Relaxed structures: P63/mmc Tc(0001) on I-42d ZnSnP2(110)

15 cells of Tc(0001) on 2 of ZnSnP2(110), with [4-510] along [1-11]; the film is strained by −2.8% and −4.8% in the plane and +2.6% along its normal. The learned potential PET-MAD placed the film on the substrate, for up to three pairs of terminations. DFT then relaxed up to 6 Å on each side of the interface, with the rest of the substrate held and the rest of the film rigid, and the same atoms of each slab alone.

The interface (P48Sn24Tc90Zn24), relaxed in r2SCAN+rVV10:
186
Lattice="6.9057 0 0 2.2761 13.0124 0 0 0 50.4" pbc="T T F"
P 1.235 3.892 7.436
P 5.826 10.398 7.436
P 5.887 0.788 7.5
P 3.572 7.294 7.5
Zn 6.076 3.083 8.094
Sn 1.399 6.217 8.061
Zn 3.761 9.589 8.094
Sn 5.99 12.723 8.061
Zn 2.241 3.29 9.532
Zn 6.832 9.797 9.532
P 4.525 3.985 9.588
Sn 4.622 6.495 9.647
P 2.21 10.491 9.588
Sn 2.307 13.001 9.647
P 2.356 0.92 9.758
P 6.947 7.426 9.758
P 1.199 4.122 11.547
P 5.79 10.628 11.547
P 5.72 0.732 11.746
Sn 5.744 3.244 11.663
Zn 1.151 6.502 11.673
P 3.405 7.238 11.746
Sn 3.429 9.75 11.663
Zn 5.741 13.008 11.673
Zn 0 0 13.646
P 2.25 0.742 13.559
Sn 2.296 3.253 13.646
Zn 4.591 6.506 13.646
P 6.841 7.248 13.559
Sn 6.886 9.759 13.646
P 4.646 4.138 13.733
P 2.331 10.644 13.733
P 5.803 0.884 15.55
P 3.489 7.391 15.55
Sn 3.453 0 15.637
Zn 5.748 3.253 15.637
Sn 1.138 6.506 15.637
Zn 3.434 9.759 15.637
P 1.093 3.995 15.724
P 5.684 10.502 15.724
P 4.546 3.995 17.541
P 2.231 10.502 17.541
Sn 0 0 17.628
Zn 2.296 3.253 17.628
Sn 4.591 6.506 17.628
Zn 6.886 9.759 17.628
P 2.35 0.884 17.715
P 6.941 7.391 17.715
P 1.193 4.138 19.531
P 5.784 10.644 19.531
Zn 3.453 0 19.618
Sn 5.748 3.253 19.618
Zn 1.138 6.506 19.618
Sn 3.434 9.759 19.618
P 5.703 0.742 19.705
P 3.388 7.248 19.705
P 2.25 0.742 21.522
P 6.841 7.248 21.522
Zn 0 0 21.609
Sn 2.296 3.253 21.609
Zn 4.591 6.506 21.609
Sn 6.886 9.759 21.609
P 4.646 4.138 21.696
P 2.331 10.644 21.696
P 5.803 0.884 23.513
P 3.489 7.391 23.513
Sn 3.453 0 23.6
Zn 5.748 3.253 23.6
Sn 1.138 6.506 23.6
Zn 3.434 9.759 23.6
P 1.093 3.995 23.687
P 5.684 10.502 23.687
P 4.536 3.978 25.519
Zn 6.896 9.716 25.54
P 2.201 10.503 25.475
Sn 0.029 0.002 25.575
Zn 2.292 3.26 25.565
Sn 4.588 6.491 25.605
P 2.369 0.903 25.685
P 6.953 7.372 25.712
P 5.736 10.674 27.343
P 1.135 4.149 27.42
Zn 3.504 0.031 27.558
Zn 8.041 6.504 27.647
Sn 3.395 9.782 27.558
P 5.77 0.728 27.662
Sn 5.68 3.283 27.681
P 3.418 7.248 27.717
Sn 1.973 3.276 29.596
Zn 4.713 6.738 29.598
Sn 6.272 9.861 29.602
Zn 8.717 12.878 29.7
P 3.007 0.688 29.804
P 7.318 7.305 29.794
P 4.596 4.181 29.881
P 2.751 10.524 29.936
Tc 8.3 9.005 31.289
Tc 4.237 12.259 31.334
Tc 4.471 0.165 31.675
Tc 5.807 7.99 31.699
Tc 4.977 2.764 31.786
Tc 5.4 5.407 31.85
Tc 7.877 6.261 31.823
Tc 2.499 1.861 31.921
Tc 7.375 3.654 31.855
Tc 2.947 4.548 31.87
Tc 3.306 7.172 31.946
Tc 3.863 9.691 31.888
Tc 6.944 1.086 31.958
Tc 8.744 11.538 32.014
Tc 6.281 10.647 32.072
Tc 4.447 4.215 33.934
Tc 4.894 6.841 33.949
Tc 7.344 7.705 33.866
Tc 1.526 0.718 33.991
Tc 3.992 1.622 33.995
Tc 6.426 2.502 34.032
Tc 1.963 3.36 33.959
Tc 6.881 5.11 33.98
Tc 2.819 8.577 33.964
Tc 7.82 10.26 34.043
Tc 3.385 11.183 34.013
Tc 5.756 12.061 34.008
Tc 8.211 12.915 34.045
Tc 2.442 5.932 34.073
Tc 5.327 9.377 34.08
Tc 6.301 10.623 36.227
Tc 4.483 0.206 36.344
Tc 6.94 1.076 36.275
Tc 2.482 1.935 36.268
Tc 4.926 2.811 36.315
Tc 7.384 3.689 36.331
Tc 2.937 4.536 36.333
Tc 5.38 5.409 36.31
Tc 7.837 6.293 36.264
Tc 3.396 7.153 36.279
Tc 5.856 8.007 36.313
Tc 3.842 9.75 36.266
Tc 8.76 11.483 36.263
Tc 8.294 8.872 36.401
Tc 4.304 12.348 36.404
Tc 1.518 0.762 38.49
Tc 3.972 1.629 38.49
Tc 6.426 2.497 38.49
Tc 1.974 3.364 38.49
Tc 4.427 4.232 38.49
Tc 6.881 5.099 38.49
Tc 2.429 5.967 38.49
Tc 4.883 6.834 38.49
Tc 7.336 7.702 38.49
Tc 2.884 8.569 38.49
Tc 5.338 9.437 38.49
Tc 7.791 10.304 38.49
Tc 3.339 11.172 38.49
Tc 5.793 12.039 38.49
Tc 8.247 12.907 38.49
Tc 4.483 0.203 40.74
Tc 6.936 1.071 40.74
Tc 2.484 1.938 40.74
Tc 4.938 2.805 40.74
Tc 7.392 3.673 40.74
Tc 2.94 4.54 40.74
Tc 5.393 5.408 40.74
Tc 7.847 6.275 40.74
Tc 3.395 7.143 40.74
Tc 5.848 8.01 40.74
Tc 8.302 8.878 40.74
Tc 3.85 9.745 40.74
Tc 6.304 10.613 40.74
Tc 8.757 11.48 40.74
Tc 4.305 12.348 40.74
Tc 1.515 0.757 42.927
Tc 3.969 1.624 42.927
Tc 6.422 2.492 42.927
Tc 1.97 3.359 42.927
Tc 4.424 4.227 42.927
Tc 6.878 5.094 42.927
Tc 2.426 5.962 42.927
Tc 4.879 6.829 42.927
Tc 7.333 7.697 42.927
Tc 2.881 8.564 42.927
Tc 5.335 9.432 42.927
Tc 7.788 10.299 42.927
Tc 3.336 11.167 42.927
Tc 5.79 12.034 42.927
Tc 8.243 12.902 42.927

The strained slab of P63/mmc Tc(0001) alone (Tc90), relaxed in r2SCAN+rVV10:
90
Lattice="6.9057 0 0 2.2761 13.0124 0 0 0 25.6" pbc="T T F"
Tc 4.492 0.182 7.326
Tc 6.945 1.05 7.326
Tc 2.493 1.917 7.326
Tc 4.947 2.785 7.326
Tc 7.401 3.652 7.326
Tc 2.948 4.52 7.326
Tc 5.402 5.387 7.326
Tc 7.856 6.255 7.326
Tc 3.404 7.122 7.326
Tc 5.857 7.99 7.326
Tc 8.311 8.857 7.326
Tc 3.859 9.725 7.326
Tc 6.312 10.592 7.326
Tc 8.766 11.46 7.326
Tc 4.314 12.327 7.326
Tc 1.524 0.752 9.41
Tc 3.978 1.619 9.41
Tc 6.432 2.487 9.41
Tc 1.98 3.354 9.41
Tc 4.434 4.222 9.41
Tc 6.887 5.09 9.41
Tc 2.435 5.957 9.41
Tc 4.888 6.825 9.41
Tc 7.342 7.692 9.41
Tc 2.89 8.559 9.41
Tc 5.344 9.427 9.41
Tc 7.798 10.295 9.41
Tc 3.345 11.162 9.41
Tc 5.799 12.03 9.41
Tc 8.253 12.897 9.41
Tc 4.487 0.203 11.751
Tc 6.94 1.07 11.751
Tc 2.488 1.938 11.751
Tc 4.942 2.805 11.751
Tc 7.396 3.673 11.751
Tc 2.943 4.54 11.751
Tc 5.397 5.408 11.751
Tc 7.851 6.275 11.751
Tc 3.399 7.143 11.751
Tc 5.852 8.01 11.751
Tc 8.306 8.878 11.751
Tc 3.854 9.745 11.751
Tc 6.308 10.613 11.751
Tc 8.761 11.48 11.751
Tc 4.309 12.348 11.751
Tc 1.524 0.76 13.909
Tc 3.977 1.627 13.909
Tc 6.431 2.495 13.909
Tc 1.979 3.362 13.909
Tc 4.432 4.23 13.909
Tc 6.886 5.098 13.909
Tc 2.434 5.965 13.909
Tc 4.888 6.832 13.909
Tc 7.341 7.7 13.909
Tc 2.889 8.568 13.909
Tc 5.343 9.435 13.909
Tc 7.797 10.303 13.909
Tc 3.344 11.17 13.909
Tc 5.798 12.037 13.909
Tc 8.252 12.905 13.909
Tc 4.488 0.201 16.158
Tc 6.941 1.069 16.158
Tc 2.489 1.936 16.158
Tc 4.943 2.804 16.158
Tc 7.397 3.671 16.158
Tc 2.945 4.539 16.158
Tc 5.398 5.406 16.158
Tc 7.852 6.274 16.158
Tc 3.4 7.141 16.158
Tc 5.854 8.009 16.158
Tc 8.307 8.876 16.158
Tc 3.855 9.744 16.158
Tc 6.309 10.611 16.158
Tc 8.762 11.479 16.158
Tc 4.31 12.346 16.158
Tc 1.52 0.755 18.345
Tc 3.974 1.623 18.345
Tc 6.428 2.49 18.345
Tc 1.976 3.358 18.345
Tc 4.429 4.225 18.345
Tc 6.883 5.093 18.345
Tc 2.431 5.96 18.345
Tc 4.884 6.828 18.345
Tc 7.338 7.695 18.345
Tc 2.886 8.563 18.345
Tc 5.34 9.43 18.345
Tc 7.793 10.298 18.345
Tc 3.341 11.165 18.345
Tc 5.795 12.033 18.345
Tc 8.248 12.9 18.345
